Relaxed crystal structures

Y3Se2 (R-3m), relaxed in r2SCAN:
{"group": "R-3m", "cell": {"a": 3.939, "c": 29.646}, "sites": [["Y", "3a", 0, 0, 0], ["Y", "6c", 0, 0, 0.214], ["Se", "6c", 0, 0, 0.3917]]}

Y3Se2 (Pnma), relaxed in r2SCAN:
{"group": "Pnma", "cell": {"a": 11.181, "b": 3.922, "c": 11.217}, "sites": [["Y", "4c", 0.0497, 0.25, 0.1263], ["Y", "4c", 0.3802, 0.25, 0.0651], ["Y", "4c", 0.2118, 0.25, 0.8005], ["Se", "4c", 0.3048, 0.25, 0.4997], ["Se", "4c", 0.472, 0.25, 0.8197]]}

LaS (Fm-3m), relaxed in PBEsol:
{"group": "Fm-3m", "cell": {"a": 5.805}, "sites": [["La", "4a", 0, 0, 0], ["S", "4b", 0.5, 0.5, 0.5]]}
